Relaxed structures from a DFT study of Al2O3 (R-3c); corundum-type structure, in shear on (01-12) along [0-111]

They can include metastable forms, forms that only their symmetry keeps from distorting, and reference structures, such as a clean host or a free molecule. Many lattices were held, and may come from another functional.

The crystal (Al2O3), relaxed in r2SCAN with its shear strain held at 1.4% and its other strains free:
{"group": "C2/c", "cell": {"a": 8.187, "b": 4.757, "c": 5.124, "beta": 121.78}, "sites": [["Al", "8f", 0.1015, 0.2498, 0.0546], ["O", "4e", 0, 0.4438, 0.25], ["O", "8f", 0.1534, 0.0969, 0.7498]]}

The crystal (Al2O3), relaxed in r2SCAN with its shear strain held at 3.5% and its other strains free:
{"group": "C2/c", "cell": {"a": 8.118, "b": 4.758, "c": 5.119, "beta": 120.85}, "sites": [["Al", "8f", 0.101, 0.2495, 0.0533], ["O", "4e", 0, 0.4439, 0.25], ["O", "8f", 0.1537, 0.097, 0.7495]]}

The crystal (Al2O3), relaxed in r2SCAN with its shear strain held at 7% and its other strains free:
{"group": "C2/c", "cell": {"a": 8.014, "b": 4.759, "c": 5.106, "beta": 119.19}, "sites": [["Al", "8f", 0.1003, 0.249, 0.0515], ["O", "4e", 0, 0.4442, 0.25], ["O", "8f", 0.1545, 0.0971, 0.7492]]}

The crystal (Al2O3), relaxed in r2SCAN with its shear strain held at 10.5% and its other strains free:
{"group": "C2/c", "cell": {"a": 7.929, "b": 4.76, "c": 5.088, "beta": 117.4}, "sites": [["Al", "8f", 0.0999, 0.2486, 0.0499], ["O", "4e", 0, 0.4448, 0.25], ["O", "8f", 0.1554, 0.0969, 0.7495]]}

The crystal (Al2O3), relaxed in r2SCAN with its shear strain held at 14% and its other strains free:
{"group": "C2/c", "cell": {"a": 7.873, "b": 4.758, "c": 5.065, "beta": 115.47}, "sites": [["Al", "8f", 0.1001, 0.2483, 0.549], ["O", "4e", 0, 0.4456, 0.75], ["O", "8f", 0.1566, 0.0963, 0.2505]]}

The crystal (Al2O3), relaxed in r2SCAN with its shear strain held at 17.5% and its other strains free:
{"group": "C2/c", "cell": {"a": 7.877, "b": 4.745, "c": 5.038, "beta": 113.33}, "sites": [["Al", "8f", 0.1022, 0.2486, 0.5505], ["O", "4e", 0, 0.447, 0.75], ["O", "8f", 0.1584, 0.0942, 0.254]]}

The crystal (Al2O3), relaxed in r2SCAN with its shear strain held at 21% and its other strains free:
{"group": "C2/c", "cell": {"a": 8.56, "b": 4.549, "c": 5.069, "beta": 109.82}, "sites": [["Al", "8f", 0.125, 0.2348, 0.0844], ["O", "4e", 0, 0.0375, 0.25], ["O", "8f", 0.1734, 0.4434, 0.8132]]}

The crystal (Al2O3), relaxed in r2SCAN with its shear strain held at 19.25% and its other strains free:
{"group": "C2/c", "cell": {"a": 8.365, "b": 4.617, "c": 5.042, "beta": 111.02}, "sites": [["Al", "8f", 0.1194, 0.2411, 0.0744], ["O", "4e", 0, 0.0466, 0.25], ["O", "8f", 0.168, 0.4273, 0.791]]}

The crystal (Al2O3), relaxed in r2SCAN with its shear strain held at 18.37% and its other strains free:
{"group": "C2/c", "cell": {"a": 7.909, "b": 4.734, "c": 5.031, "beta": 112.7}, "sites": [["Al", "8f", 0.104, 0.2493, 0.0526], ["O", "4e", 0, 0.4475, 0.25], ["O", "8f", 0.1595, 0.0926, 0.7572]]}

The crystal (Al2O3), relaxed in r2SCAN with its shear strain held at 18.81% and its other strains free:
{"group": "C2/c", "cell": {"a": 7.947, "b": 4.723, "c": 5.028, "beta": 112.33}, "sites": [["Al", "8f", 0.1057, 0.2501, 0.5546], ["O", "4e", 0, 0.448, 0.75], ["O", "8f", 0.1603, 0.091, 0.2602]]}

The crystal (Al2O3), relaxed in PBEsol with its shear strain held at 1.4% and its other strains free:
{"group": "C2/c", "cell": {"a": 8.222, "b": 4.776, "c": 5.139, "beta": 121.84}, "sites": [["Al", "8f", 0.1017, 0.2498, 0.0553], ["O", "4e", 0, 0.4442, 0.25], ["O", "8f", 0.1531, 0.0971, 0.7498]]}

The crystal (Al2O3), relaxed in PBEsol with its shear strain held at 3.5% and its other strains free:
{"group": "C2/c", "cell": {"a": 8.15, "b": 4.778, "c": 5.135, "beta": 120.91}, "sites": [["Al", "8f", 0.1011, 0.2494, 0.054], ["O", "4e", 0, 0.4444, 0.25], ["O", "8f", 0.1535, 0.0972, 0.7494]]}

The crystal (Al2O3), relaxed in PBEsol with its shear strain held at 7% and its other strains free:
{"group": "C2/c", "cell": {"a": 8.044, "b": 4.78, "c": 5.123, "beta": 119.26}, "sites": [["Al", "8f", 0.1004, 0.2489, 0.052], ["O", "4e", 0, 0.445, 0.25], ["O", "8f", 0.1543, 0.0973, 0.7491]]}

The crystal (Al2O3), relaxed in PBEsol with its shear strain held at 10.5% and its other strains free:
{"group": "C2/c", "cell": {"a": 7.959, "b": 4.781, "c": 5.106, "beta": 117.48}, "sites": [["Al", "8f", 0.1, 0.2484, 0.0504], ["O", "4e", 0, 0.4457, 0.25], ["O", "8f", 0.1552, 0.0971, 0.7492]]}

The crystal (Al2O3), relaxed in PBEsol with its shear strain held at 14% and its other strains free:
{"group": "C2/c", "cell": {"a": 7.897, "b": 4.78, "c": 5.083, "beta": 115.57}, "sites": [["Al", "8f", 0.1, 0.248, 0.0493], ["O", "4e", 0, 0.4467, 0.25], ["O", "8f", 0.1563, 0.0966, 0.7498]]}

The crystal (Al2O3), relaxed in PBEsol with its shear strain held at 17.5% and its other strains free:
{"group": "C2/c", "cell": {"a": 7.877, "b": 4.773, "c": 5.057, "beta": 113.51}, "sites": [["Al", "8f", 0.101, 0.248, 0.0496], ["O", "4e", 0, 0.448, 0.25], ["O", "8f", 0.1578, 0.0952, 0.752]]}

The crystal (Al2O3), relaxed in PBEsol with its shear strain held at 21% and its other strains free:
{"group": "C2/c", "cell": {"a": 8.478, "b": 4.6, "c": 5.075, "beta": 110.1}, "sites": [["Al", "8f", 0.122, 0.2385, 0.5796], ["O", "4e", 0, 0.0406, 0.75], ["O", "8f", 0.1706, 0.4352, 0.3024]]}

The crystal (Al2O3), relaxed in PBEsol with its shear strain held at 20.12% and its other strains free:
{"group": "C2/c", "cell": {"a": 8.001, "b": 4.733, "c": 5.04, "beta": 111.6}, "sites": [["Al", "8f", 0.107, 0.2503, 0.5568], ["O", "4e", 0, 0.45, 0.75], ["O", "8f", 0.1613, 0.0895, 0.2632]]}

The crystal (Al2O3), relaxed in PBEsol with its shear strain held at 18.84% and its other strains free:
{"group": "C2/c", "cell": {"a": 7.905, "b": 4.762, "c": 5.047, "beta": 112.62}, "sites": [["Al", "8f", 0.1028, 0.2485, 0.5515], ["O", "4e", 0, 0.4487, 0.75], ["O", "8f", 0.159, 0.0936, 0.2552]]}

The crystal (Al2O3), relaxed in PBEsol with its shear strain held at 19.25% and its other strains free:
{"group": "C2/c", "cell": {"a": 7.933, "b": 4.753, "c": 5.044, "beta": 112.29}, "sites": [["Al", "8f", 0.104, 0.249, 0.5529], ["O", "4e", 0, 0.4491, 0.75], ["O", "8f", 0.1597, 0.0924, 0.2575]]}

The crystal (Al2O3), relaxed in RPBE with its shear strain held at 1.4% and its other strains free:
{"group": "C2/c", "cell": {"a": 8.33, "b": 4.84, "c": 5.213, "beta": 121.76}, "sites": [["Al", "8f", 0.1018, 0.2498, 0.0556], ["O", "4e", 0, 0.4435, 0.25], ["O", "8f", 0.1534, 0.0969, 0.7499]]}

The crystal (Al2O3), relaxed in RPBE with its shear strain held at 3.5% and its other strains free:
{"group": "C2/c", "cell": {"a": 8.26, "b": 4.842, "c": 5.206, "beta": 120.81}, "sites": [["Al", "8f", 0.1013, 0.2494, 0.0544], ["O", "4e", 0, 0.4434, 0.25], ["O", "8f", 0.1538, 0.0971, 0.7498]]}

The crystal (Al2O3), relaxed in RPBE with its shear strain held at 7% and its other strains free:
{"group": "C2/c", "cell": {"a": 8.162, "b": 4.843, "c": 5.189, "beta": 119.09}, "sites": [["Al", "8f", 0.101, 0.2488, 0.0528], ["O", "4e", 0, 0.4433, 0.25], ["O", "8f", 0.1546, 0.0972, 0.7502]]}

The crystal (Al2O3), relaxed in RPBE with its shear strain held at 10.5% and its other strains free:
{"group": "C2/c", "cell": {"a": 8.089, "b": 4.842, "c": 5.167, "beta": 117.23}, "sites": [["Al", "8f", 0.101, 0.2484, 0.0517], ["O", "4e", 0, 0.4436, 0.25], ["O", "8f", 0.1556, 0.0969, 0.7513]]}

The crystal (Al2O3), relaxed in RPBE with its shear strain held at 14% and its other strains free:
{"group": "C2/c", "cell": {"a": 8.06, "b": 4.835, "c": 5.139, "beta": 115.18}, "sites": [["Al", "8f", 0.1023, 0.2483, 0.5523], ["O", "4e", 0, 0.444, 0.75], ["O", "8f", 0.1572, 0.0957, 0.2541]]}

The crystal (Al2O3), relaxed in RPBE with its shear strain held at 17.5% and its other strains free:
{"group": "C2/c", "cell": {"a": 8.511, "b": 4.714, "c": 5.117, "beta": 111.82}, "sites": [["Al", "8f", 0.1192, 0.2433, 0.5751], ["O", "4e", 0, 0.0518, 0.75], ["O", "8f", 0.167, 0.4233, 0.2883]]}

The crystal (Al2O3), relaxed in RPBE with its shear strain held at 12.25% and its other strains free:
{"group": "C2/c", "cell": {"a": 8.069, "b": 4.839, "c": 5.154, "beta": 116.23}, "sites": [["Al", "8f", 0.1016, 0.2483, 0.5518], ["O", "4e", 0, 0.4438, 0.75], ["O", "8f", 0.1563, 0.0964, 0.2525]]}

The crystal (Al2O3), relaxed in RPBE with its shear strain held at 16.63% and its other strains free:
{"group": "C2/c", "cell": {"a": 8.144, "b": 4.805, "c": 5.116, "beta": 113.32}, "sites": [["Al", "8f", 0.1071, 0.2497, 0.5577], ["O", "4e", 0, 0.4448, 0.75], ["O", "8f", 0.1601, 0.0916, 0.2627]]}

The crystal (Al2O3), relaxed in RPBE with its shear strain held at 15.75% and its other strains free:
{"group": "C2/c", "cell": {"a": 8.087, "b": 4.822, "c": 5.124, "beta": 114.03}, "sites": [["Al", "8f", 0.1044, 0.2488, 0.0544], ["O", "4e", 0, 0.4444, 0.25], ["O", "8f", 0.1586, 0.094, 0.7579]]}
